Relaxed structures from a DFT study of these cases:
- MoCl5 adsorbed on a full inhibitor layer of 3-hexyne (bound by hexyne + H* → C6H11*; 2.5 per nm²) on amorphous HfO2 with 6.7 OH per nm²
- the reaction O-H* + MoCl5 → O-MoCl4* + HCl at a full inhibitor layer of 3-hexyne (bound by hexyne + H* → C6H11*; 2.5 per nm²) on amorphous HfO2 with 6.7 OH per nm²
- the reaction MoCl5 → MoCl4* + Cl* at a full inhibitor layer of 3-hexyne (bound by hexyne + H* → C6H11*; 2.5 per nm²) on amorphous HfO2 with 6.7 OH per nm²
- the reaction O-[C6H11]* + MoCl5 → O-MoCl4* + [C6H11]Cl at a full inhibitor layer of 3-hexyne (bound by hexyne + H* → C6H11*; 2.5 per nm²) on amorphous HfO2 with 6.7 OH per nm²
- MoCl5 adsorbed on a full inhibitor layer of 3-hexyne (bound by hexyne + H* → C6H11*; 2.5 per nm²), less one molecule per cell, on amorphous HfO2 with 6.7 OH per nm²
- the reaction O-H* + MoCl5 → O-MoCl4* + HCl at a full inhibitor layer of 3-hexyne (bound by hexyne + H* → C6H11*; 2.5 per nm²), less one molecule per cell, on amorphous HfO2 with 6.7 OH per nm²
- the reaction O-[C6H11]* + MoCl5 → O-MoCl4* + [C6H11]Cl at a full inhibitor layer of 3-hexyne (bound by hexyne + H* → C6H11*; 2.5 per nm²), less one molecule per cell, on amorphous HfO2 with 6.7 OH per nm²

They can include metastable forms and reference structures, such as a clean host or a free molecule. Learned potentials proposed many of the starting structures, and made any amorphous part.

A slab (C12Cl5H34Hf28MoO63, net moment 1 μB), relaxed in r2SCAN+rVV10 with the first 49 atoms held:
143
Lattice="11.0452 0 0 -0.3012 10.8186 0 0 0 30" pbc="T T F"
H 3.936 6.808 6
O 4.147 7.473 6.655
H 0.503 1.544 7.021
H 2.618 3.776 7.005
O 1.034 0.885 7.479
O 1.971 3.436 7.627
H 6.892 8.544 7.691
O 1.544 9.102 7.87
O 9.528 8.735 8.066
Hf 3.057 7.979 8.209
H 4.377 10.627 8.22
O 2.018 6.307 8.3
O 4.565 9.685 8.312
O 6.901 8.257 8.61
Hf -0.088 9.996 8.559
O 10.165 4.413 8.75
Hf 2.333 1.742 8.914
O 4.261 1.958 8.916
Hf 1.026 4.792 8.981
H 6.879 6.044 8.958
O 9.872 0.572 9.287
O 6.962 5.309 9.578
O 7.571 2.533 9.751
Hf 8.725 8.243 9.782
O 1.72 0.124 9.932
Hf 5.617 9.168 10.042
O 1.548 3.061 10.13
Hf 8.717 4.309 10.109
O 3.958 7.954 10.117
Hf 5.618 2.347 10.356
O 9.403 6.454 10.389
O 10.53 9.066 10.431
O 5.564 0.263 10.567
Hf 8.797 1.012 10.78
O 7.66 9.826 10.836
O 0.983 5.385 10.872
O 5.046 4.194 10.951
O 6.887 7.56 10.973
O 9.74 2.813 11.216
Hf 6.206 5.764 11.69
O 1.466 8.172 11.661
Hf 0.733 10.249 11.7
Hf -0.152 6.857 11.828
Hf 0.517 3.438 11.92
O 7.726 4.499 11.956
O 4.279 2.079 12.061
O 6.846 1.814 12.203
Hf 3.387 7.977 12.179
O 5.192 9.052 12.168
O 9.923 0.151 12.272
O 0.95 1.453 12.288
O 4.167 6.106 12.326
O 10.288 5.045 12.589
O 2.816 10.161 12.569
Hf 5.173 0.308 12.657
Hf 4.003 4.025 12.696
O 9.395 8.085 12.807
Hf 7.376 8.683 12.775
O 2.108 3.772 13.181
O 6.736 6.855 13.477
O 6.681 10.444 13.548
Hf 7.433 3.103 13.648
O 5.682 4.174 13.669
O 0.444 9.857 13.709
O 0.428 6.838 13.896
Hf 10.755 1.039 13.952
O 10.945 3.131 14.122
O 3.067 8.061 14.236
O 8.823 1.719 14.3
O 4.395 0.293 14.539
Hf 10.23 5.12 14.578
Hf 2.266 10.101 14.741
O 8.255 4.702 14.784
Hf 10.177 8.578 14.758
O 1.617 1.137 14.905
O 7.905 8.724 14.891
H 5.693 4.924 14.958
O 6.477 1.865 15.074
O 3.23 5.023 15.095
Hf 7.904 0.139 15.208
Hf 1.786 3.309 15.176
Hf 7.472 6.637 15.4
Hf 1.967 6.787 15.365
O 9.625 10.5 15.367
O 9.5 6.804 15.558
O 0.811 5.027 15.758
O 1.009 8.556 15.846
O 5.812 5.371 15.871
O 3.575 2.779 16.037
Hf 4.935 1.282 16.229
H 0.739 1.473 16.672
O 3.124 10.613 16.711
O 0.531 2.421 16.764
O 6.238 10.791 16.786
Hf 4.218 4.622 16.885
O 3.144 6.522 17.094
O 7.134 7.313 17.231
H 6.133 9.964 17.332
H 2.495 10.716 17.448
H 4.807 8.227 17.482
O 5.43 2.901 17.571
H 6.324 3.01 17.92
H 9.186 9.427 17.93
H 3.062 6.924 17.965
Cl 9.862 4.723 18.089
H 9.527 7.694 18.119
C 6.737 8.079 18.239
C 5.459 8.529 18.3
Cl 8.963 1.591 18.42
Mo -0.04 2.732 18.628
Cl 2.208 4.028 18.578
C 9.188 8.592 18.636
O 5.036 5.344 18.723
Cl 1.175 0.621 18.937
H 2.761 8.785 18.885
H 7.512 5.319 19.071
H 4.677 10.343 19.174
C 7.805 8.388 19.251
H 9.915 8.843 19.408
C 4.808 9.279 19.424
C 3.428 8.703 19.749
C 5.552 4.976 19.826
H 7.517 9.268 19.829
C 6.963 4.965 19.94
H 3.504 7.65 20.037
H 7.848 7.551 19.96
H 4.151 2.614 20.089
H 5.434 9.258 20.319
H 2.948 9.244 20.566
H 8.333 3.639 20.78
H 3.668 4.96 20.779
H 9.407 5.875 20.801
Cl 0.079 3.054 20.912
C 4.661 4.543 20.947
C 4.568 3.008 21.015
C 7.742 4.509 21.104
H 5.546 2.554 21.179
C 8.738 5.567 21.605
H 3.907 2.721 21.832
H 7.096 4.174 21.916
H 5.049 4.93 21.893
H 8.215 6.445 21.989
H 9.345 5.145 22.405

A slab (C12Cl4H33Hf28MoO63, net moment 1 μB), relaxed in r2SCAN+rVV10 with the first 49 atoms held:
141
Lattice="11.0452 0 0 -0.3012 10.8186 0 0 0 30" pbc="T T F"
H 3.936 6.808 6
O 4.147 7.473 6.655
H 0.503 1.544 7.021
H 2.618 3.776 7.005
O 1.034 0.885 7.479
O 1.971 3.436 7.627
H 6.892 8.544 7.691
O 1.544 9.102 7.87
O 9.528 8.735 8.066
Hf 3.057 7.979 8.209
H 4.377 10.627 8.22
O 2.018 6.307 8.3
O 4.565 9.685 8.312
O 6.901 8.257 8.61
Hf -0.088 9.996 8.559
O 10.165 4.413 8.75
Hf 2.333 1.742 8.914
O 4.261 1.958 8.916
Hf 1.026 4.792 8.981
H 6.879 6.044 8.958
O 9.872 0.572 9.287
O 6.962 5.309 9.578
O 7.571 2.533 9.751
Hf 8.725 8.243 9.782
O 1.72 0.124 9.932
Hf 5.617 9.168 10.042
O 1.548 3.061 10.13
Hf 8.717 4.309 10.109
O 3.958 7.954 10.117
Hf 5.618 2.347 10.356
O 9.403 6.454 10.389
O 10.53 9.066 10.431
O 5.564 0.263 10.567
Hf 8.797 1.012 10.78
O 7.66 9.826 10.836
O 0.983 5.385 10.872
O 5.046 4.194 10.951
O 6.887 7.56 10.973
O 9.74 2.813 11.216
Hf 6.206 5.764 11.69
O 1.466 8.172 11.661
Hf 0.733 10.249 11.7
Hf -0.152 6.857 11.828
Hf 0.517 3.438 11.92
O 7.726 4.499 11.956
O 4.279 2.079 12.061
O 6.846 1.814 12.203
Hf 3.387 7.977 12.179
O 5.192 9.052 12.168
O 9.957 0.164 12.261
O 0.984 1.467 12.327
O 4.173 6.112 12.324
Hf 5.165 0.301 12.647
O 10.291 5.045 12.592
O 2.804 10.172 12.557
Hf 4.036 4.011 12.743
O 9.406 8.095 12.803
Hf 7.379 8.685 12.766
O 2.106 3.847 13.134
O 6.743 6.869 13.474
O 6.69 10.448 13.524
Hf 7.478 3.115 13.616
O 5.765 4.246 13.611
O 0.456 9.901 13.73
O 0.409 6.857 13.91
Hf 10.783 1.052 13.985
O -0.067 3.148 14.136
O 3.034 8.102 14.248
O 8.854 1.722 14.268
O 4.429 0.179 14.537
Hf 10.237 5.133 14.58
O 8.279 4.705 14.793
Hf 10.169 8.59 14.756
Hf 2.259 10.088 14.763
H 5.768 4.888 14.871
O 7.923 8.732 14.874
O 1.577 1.234 15.046
O 3.2 5.168 14.994
O 6.529 1.881 15.062
Hf 1.845 3.327 15.081
Hf 7.917 0.142 15.176
O 3.857 2.869 15.382
Hf 7.47 6.652 15.399
Hf 1.938 6.797 15.378
O 9.62 10.503 15.367
O 9.502 6.813 15.601
O 0.797 5.013 15.767
O 5.861 5.319 15.813
O 0.999 8.605 15.855
Hf 4.937 1.319 16.133
O 3.127 10.669 16.699
O 6.602 0.042 16.796
Hf 4.24 4.648 16.754
O 2.978 6.395 17.152
O 6.971 7.362 17.161
Cl 10.152 2.747 17.297
O 2.194 3.429 17.377
H 6.235 10.091 17.414
H 2.551 10.701 17.474
O 4.942 2.797 17.635
H 9.528 8.447 17.646
H 3.087 6.765 18.034
H 4.909 8.605 18.029
C 6.88 7.981 18.335
H 5.44 2.943 18.466
H 7.136 4.126 18.503
O 4.868 5.336 18.526
Mo 1.084 2.912 18.601
H 8.974 9.801 18.646
Cl 0.921 0.606 18.736
C 5.771 8.667 18.694
C 9.253 8.744 18.66
H 4.912 0.359 19.201
H 8.418 6.819 19.176
C 8.113 7.871 19.184
H 10.146 8.641 19.279
C 6.728 4.289 19.501
H 8.354 2.074 19.589
Cl 0.099 4.726 19.589
C 5.567 4.974 19.603
H 3.499 9.9 19.698
C 5.596 9.406 19.995
C 4.439 10.398 19.95
H 3.874 7.135 20.189
H 7.881 8.132 20.217
H 2.896 5.662 20.299
H 6.515 9.939 20.258
Cl 2.496 2.778 20.42
C 7.849 2.299 20.532
H 6.921 1.722 20.558
C 7.556 3.798 20.645
H 8.511 4.337 20.677
C 3.689 6.235 20.779
H 5.417 8.701 20.818
H 4.601 0.079 20.91
C 4.96 5.41 20.924
H 8.488 1.952 21.347
H 4.752 4.525 21.534
H 5.712 5.982 21.477
H 7.056 4 21.595
H 3.324 6.546 21.76

A slab (C12Cl5H34Hf28MoO63, net moment 1 μB), relaxed in r2SCAN+rVV10 with the first 49 atoms held:
143
Lattice="11.0452 0 0 -0.3012 10.8186 0 0 0 30" pbc="T T F"
H 3.936 6.808 6
O 4.147 7.473 6.655
H 0.503 1.544 7.021
H 2.618 3.776 7.005
O 1.034 0.885 7.479
O 1.971 3.436 7.627
H 6.892 8.544 7.691
O 1.544 9.102 7.87
O 9.528 8.735 8.066
Hf 3.057 7.979 8.209
H 4.377 10.627 8.22
O 2.018 6.307 8.3
O 4.565 9.685 8.312
O 6.901 8.257 8.61
Hf -0.088 9.996 8.559
O 10.165 4.413 8.75
Hf 2.333 1.742 8.914
O 4.261 1.958 8.916
Hf 1.026 4.792 8.981
H 6.879 6.044 8.958
O 9.872 0.572 9.287
O 6.962 5.309 9.578
O 7.571 2.533 9.751
Hf 8.725 8.243 9.782
O 1.72 0.124 9.932
Hf 5.617 9.168 10.042
O 1.548 3.061 10.13
Hf 8.717 4.309 10.109
O 3.958 7.954 10.117
Hf 5.618 2.347 10.356
O 9.403 6.454 10.389
O 10.53 9.066 10.431
O 5.564 0.263 10.567
Hf 8.797 1.012 10.78
O 7.66 9.826 10.836
O 0.983 5.385 10.872
O 5.046 4.194 10.951
O 6.887 7.56 10.973
O 9.74 2.813 11.216
Hf 6.206 5.764 11.69
O 1.466 8.172 11.661
Hf 0.733 10.249 11.7
Hf -0.152 6.857 11.828
Hf 0.517 3.438 11.92
O 7.726 4.499 11.956
O 4.279 2.079 12.061
O 6.846 1.814 12.203
Hf 3.387 7.977 12.179
O 5.192 9.052 12.168
O 9.965 0.18 12.261
O 0.999 1.491 12.356
O 4.18 6.135 12.356
Hf 5.159 0.307 12.649
O 10.286 5.046 12.606
O 2.787 10.194 12.572
Hf 4.036 3.944 12.812
O 9.411 8.115 12.815
Hf 7.378 8.69 12.756
O 2.062 4.036 13.137
O 6.79 6.882 13.468
O 6.7 10.461 13.499
Hf 7.468 3.156 13.59
O 5.805 4.359 13.612
O 0.444 9.911 13.737
O 0.416 6.865 13.914
Hf 10.76 1.062 13.99
O -0.058 3.147 14.194
O 3 8.107 14.247
O 8.838 1.76 14.306
O 4.471 0.079 14.558
Hf 10.268 5.143 14.592
O 3.853 2.766 14.67
Hf 10.144 8.626 14.752
Hf 2.256 10.103 14.765
O 8.309 4.708 14.855
H 5.748 5.015 14.882
O 7.903 8.749 14.895
O 6.477 1.909 14.967
O 1.533 1.216 15.082
Hf 1.878 3.302 15.068
O 3.216 5.19 15.144
Hf 7.842 0.189 15.167
Hf 7.508 6.689 15.395
Hf 1.903 6.853 15.38
O 9.577 10.535 15.378
O 9.541 6.842 15.601
O 0.81 5.001 15.821
O 5.828 5.494 15.813
O 0.984 8.633 15.876
Hf 4.77 1.528 15.962
O 3.384 0.008 16.703
O 6.474 0.196 16.751
Hf 4.19 4.922 16.827
O 2.873 3.185 16.994
H 6.35 3.346 17.139
O 3.161 6.769 17.108
O 5.403 3.176 17.211
O 7.122 7.312 17.241
H 6.046 10.234 17.329
H 2.764 0.113 17.432
H 8.883 9.3 17.485
H 2.511 3.001 17.883
H 3.037 7.215 17.962
H 9.586 7.003 18.209
C 7.152 8.277 18.172
C 8.51 8.868 18.424
H 7.939 3.06 18.484
H 8.916 4.525 18.47
H 5.122 8.092 18.56
C 6.025 8.638 18.819
O 3.937 5.004 18.941
C 9.52 7.831 18.915
H 10.515 8.267 19.009
C 8.397 3.82 19.127
Cl 0.774 5.355 19.052
H 8.436 9.691 19.137
H 10.205 2.655 19.47
H 6.635 2.004 19.844
H 6.607 10.446 19.833
H 4.946 2.469 19.924
C 7.348 4.566 19.904
H 9.233 7.433 19.891
C 9.411 3.132 20.048
H 7.488 5.633 20.041
C 5.938 9.591 19.975
H 4.924 10.002 20.015
Cl 2.341 2.745 20.121
Mo 2.719 5.117 20.191
Cl 2.879 7.477 20.284
C 5.902 2.541 20.451
C 6.31 3.972 20.491
H 8.919 2.374 20.66
H 9.88 3.852 20.719
H 7.284 8.53 21.303
C 6.261 8.912 21.309
Cl 5.254 4.974 21.499
H 5.591 8.068 21.479
H 5.469 0.849 21.714
C 5.768 1.89 21.826
H 6.162 9.602 22.149
H 6.709 1.924 22.377
H 5.005 2.391 22.421
Cl 2.184 5.084 22.429

A slab (C6Cl4H23Hf28MoO63, net moment 1 μB), relaxed in r2SCAN+rVV10 with the first 49 atoms held:
125
Lattice="11.0452 0 0 -0.3012 10.8186 0 0 0 30" pbc="T T F"
H 3.936 6.808 6
O 4.147 7.473 6.655
H 0.503 1.544 7.021
H 2.618 3.776 7.005
O 1.034 0.885 7.479
O 1.971 3.436 7.627
H 6.892 8.544 7.691
O 1.544 9.102 7.87
O 9.528 8.735 8.066
Hf 3.057 7.979 8.209
H 4.377 10.627 8.22
O 2.018 6.307 8.3
O 4.565 9.685 8.312
O 6.901 8.257 8.61
Hf -0.088 9.996 8.559
O 10.165 4.413 8.75
Hf 2.333 1.742 8.914
O 4.261 1.958 8.916
Hf 1.026 4.792 8.981
H 6.879 6.044 8.958
O 9.872 0.572 9.287
O 6.962 5.309 9.578
O 7.571 2.533 9.751
Hf 8.725 8.243 9.782
O 1.72 0.124 9.932
Hf 5.617 9.168 10.042
O 1.548 3.061 10.13
Hf 8.717 4.309 10.109
O 3.958 7.954 10.117
Hf 5.618 2.347 10.356
O 9.403 6.454 10.389
O 10.53 9.066 10.431
O 5.564 0.263 10.567
Hf 8.797 1.012 10.78
O 7.66 9.826 10.836
O 0.983 5.385 10.872
O 5.046 4.194 10.951
O 6.887 7.56 10.973
O 9.74 2.813 11.216
Hf 6.206 5.764 11.69
O 1.466 8.172 11.661
Hf 0.733 10.249 11.7
Hf -0.152 6.857 11.828
Hf 0.517 3.438 11.92
O 7.726 4.499 11.956
O 4.279 2.079 12.061
O 6.846 1.814 12.203
Hf 3.387 7.977 12.179
O 5.192 9.052 12.168
O 9.952 0.164 12.266
O 0.977 1.473 12.338
O 4.171 6.114 12.327
Hf 5.164 0.305 12.641
O 10.292 5.037 12.588
O 2.793 10.176 12.552
Hf 4.028 4.002 12.775
O 9.405 8.096 12.807
Hf 7.377 8.681 12.759
O 2.088 3.865 13.151
O 6.753 6.872 13.473
O 6.693 10.448 13.499
Hf 7.477 3.127 13.603
O 5.782 4.279 13.609
O 0.449 9.901 13.732
O 0.41 6.862 13.904
Hf 10.778 1.055 13.982
O -0.078 3.146 14.21
O 3.02 8.111 14.248
O 8.855 1.732 14.279
O 4.421 0.155 14.528
Hf 10.241 5.146 14.57
O 8.29 4.7 14.818
Hf 10.158 8.598 14.754
Hf 2.254 10.086 14.76
H 5.779 4.925 14.889
O 7.913 8.74 14.881
O 6.517 1.869 15.003
O 3.204 5.206 14.968
O 1.563 1.221 15.065
Hf 1.839 3.302 15.141
Hf 7.901 0.144 15.15
O 3.904 2.899 15.249
Hf 7.473 6.649 15.4
Hf 1.925 6.809 15.376
O 9.615 10.515 15.382
O 9.504 6.826 15.593
O 0.763 5.038 15.802
O 5.849 5.362 15.829
O 0.99 8.61 15.864
Hf 4.934 1.34 16.086
O 6.574 0.056 16.747
Hf 4.162 4.637 16.683
O 3.131 10.693 16.703
O 3.039 6.438 17.138
O 2.369 3.541 17.204
O 7.048 7.31 17.214
H 6.217 10.084 17.348
O 5.09 2.852 17.522
H 2.59 10.685 17.498
H 9.067 9.004 17.621
H 1.711 4.021 17.721
H 2.97 6.812 18.033
C 7.156 8.245 18.166
H 9.403 6.619 18.309
H 5.099 8.359 18.419
H 5.28 2.817 18.474
C 8.569 8.613 18.52
C 6.051 8.782 18.732
O 4.678 5.166 18.762
C 9.365 7.419 19.049
H 10.39 7.714 19.281
H 8.572 9.419 19.255
H 5.088 10.387 19.735
H 6.822 10.565 19.657
C 6.027 9.828 19.814
H 8.909 7.024 19.958
Cl 2.942 7.105 20.292
Mo 4.06 5.007 20.356
Cl 2.005 4.04 20.551
Cl 5.009 2.864 20.694
C 6.139 9.257 21.228
H 7.073 8.706 21.348
H 5.319 8.569 21.432
H 6.112 10.055 21.973
Cl 5.295 5.757 22.096
